Relaxed crystal structures

Tl2MgZnF6 (P4/mmm), relaxed in r2SCAN:
{"group": "P4/mmm", "cell": {"a": 5.8, "c": 4.099}, "sites": [["Tl", "2e", 0, 0.5, 0.5], ["Mg", "1a", 0, 0, 0], ["Zn", "1c", 0.5, 0.5, 0], ["F", "1b", 0, 0, 0.5], ["F", "1d", 0.5, 0.5, 0.5], ["F", "4j", 0.2473, 0.2473, 0]]}

MgZrF6 (Imm2), relaxed in r2SCAN:
{"group": "Imm2", "cell": {"a": 7.987, "b": 13.475, "c": 7.743}, "sites": [["Mg", "2a", 0, 0, 0.488], ["Zr", "2b", 0, 0.5, 0.0281], ["Mg", "4d", 0, 0.2432, 0.2659], ["Zr", "4d", 0, 0.2412, 0.7566], ["F", "4c", 0.2515, 0, 0.5135], ["F", "8e", 0.2494, 0.2534, 0.2603], ["F", "4d", 0, 0.2896, 0.5123], ["F", "4d", 0, 0.11, 0.3369], ["F", "4d", 0, 0.1004, 0.6899], ["F", "4d", 0, 0.2172, 0.0123], ["F", "4d", 0, 0.3899, 0.1971], ["F", "4d", 0, 0.3931, 0.8326]]}

MgSn2F6 (P21/c), relaxed in r2SCAN:
{"group": "P2_1/n", "cell": {"a": 5.032, "b": 8.711, "c": 7.405, "beta": 104.73}, "sites": [["Mg", "2a", 0, 0, 0], ["Sn", "4e", 0.7058, 0.1346, 0.3368], ["F", "4e", 0.3031, 0.0872, 0.1988], ["F", "4e", 0.7663, 0.1615, 0.0717], ["F", "4e", 0.6055, 0.3684, 0.3116]]}

MgSn2F6 (C2/c), relaxed in r2SCAN:
{"group": "C2/c", "cell": {"a": 10.539, "b": 8.238, "c": 10.149, "beta": 124.25}, "sites": [["Mg", "4e", 0, 0.0803, 0.25], ["Sn", "8f", 0.1416, 0.2822, 0.6197], ["F", "8f", 0.1587, 0.1074, 0.4822], ["F", "8f", 0.1223, 0.2449, 0.2217], ["F", "8f", 0.8749, 0.914, 0.2633]]}

MgSn2F6 (P21/c), relaxed in r2SCAN:
{"group": "P2_1/n", "cell": {"a": 5.571, "b": 7.93, "c": 7.8, "beta": 95.29}, "sites": [["Mg", "2a", 0, 0, 0], ["Sn", "4e", 0.5271, 0.2578, 0.1172], ["F", "4e", 0.3161, 0.0437, 0.1324], ["F", "4e", 0.822, 0.1037, 0.181], ["F", "4e", 0.5143, 0.2805, 0.3815]]}

MgSn2F6 (P21/c), relaxed in r2SCAN:
{"group": "P2_1/n", "cell": {"a": 5.532, "b": 7.752, "c": 7.809, "beta": 91.97}, "sites": [["Mg", "2a", 0, 0, 0], ["Sn", "4e", 0.5229, 0.1192, 0.2586], ["F", "4e", 0.3055, 0.1316, 0.0347], ["F", "4e", 0.8106, 0.1845, 0.1091], ["F", "4e", 0.4561, 0.3828, 0.2767]]}

MgSn2F6 (P-1), relaxed in r2SCAN:
{"group": "P-1", "cell": {"a": 5.715, "b": 7.955, "c": 7.964, "alpha": 89.96, "beta": 91.58, "gamma": 87.47}, "sites": [["Mg", "1a", 0, 0, 0], ["Mg", "1h", 0.5, 0.5, 0.5], ["Sn", "2i", 0.5116, 0.2552, 0.0597], ["Sn", "2i", 0.0282, 0.4441, 0.7552], ["F", "2i", 0.3021, 0.0609, 0.1135], ["F", "2i", 0.7952, 0.1237, 0.1585], ["F", "2i", 0.4609, 0.3595, 0.2949], ["F", "2i", 0.8108, 0.3835, 0.5579], ["F", "2i", 0.3107, 0.3475, 0.6315], ["F", "2i", -0.0046, 0.2096, 0.8624]]}

MgGe2F6 (P21/c), relaxed in r2SCAN:
{"group": "P2_1/n", "cell": {"a": 5.386, "b": 7.789, "c": 7.895, "beta": 90.89}, "sites": [["Mg", "2a", 0, 0, 0], ["Ge", "4e", 0.5111, 0.1172, 0.2631], ["F", "4e", 0.297, 0.1324, 0.0744], ["F", "4e", 0.78, 0.1602, 0.1233], ["F", "4e", 0.4759, 0.3538, 0.2955]]}

MgSn2F6 (Pa-3), relaxed in r2SCAN:
{"group": "Pa-3", "cell": {"a": 8.647}, "sites": [["Mg", "4a", 0, 0, 0], ["Sn", "8c", 0.2908, 0.2908, 0.2908], ["F", "24d", 0.4524, 0.4536, 0.2198]]}

MgSn2F6 (Pmn21), relaxed in r2SCAN:
{"group": "Pmn2_1", "cell": {"a": 5.745, "b": 9.92, "c": 4.88}, "sites": [["Mg", "2a", 0, 0.248, 0], ["Sn", "2a", 0, 0.5646, 0.4631], ["Sn", "2a", 0, 0.8995, 0.9912], ["F", "2a", 0, 0.0807, 0.2227], ["F", "2a", 0, 0.4175, 0.771], ["F", "4b", 0.2444, 0.8317, 0.2799], ["F", "4b", 0.2487, 0.3401, 0.2204]]}
